Relaxed surfaces of SiScS3 (R-3)

Miller indices refer to the conventional cell with roughly a = 6.2 Å, c = 19.8 Å. A slab's termination, or an adsorbate's site, needn't be the most stable one. Unless it was free, the lattice is the bulk crystal's, which may come from another functional.

A (0001) slab (12 S, 4 Sc and 4 Si atoms), relaxed in r2SCAN:
20
Lattice="6.2324 0 0 -3.1162 5.3974 0 0 0 24.703" pbc="T T F"
S 2.082 0.002 7.448
S 5.19 1.802 7.448
S 2.077 3.593 7.448
Si 0 0 7.953
Sc 3.116 1.799 9.059
Sc 0 3.598 9.05
Si 0 0 10.175
S 1.042 1.809 10.665
S -2.071 3.591 10.665
S 1.029 5.395 10.665
S 2.071 0.007 14.038
S 5.191 1.79 14.038
S 2.087 3.601 14.038
Si 0 3.598 14.528
Sc 3.116 1.799 15.644
Sc 0 0 15.653
Si 0 3.598 16.75
S 4.156 0.005 17.255
S 1.043 1.796 17.255
S 4.15 3.596 17.255
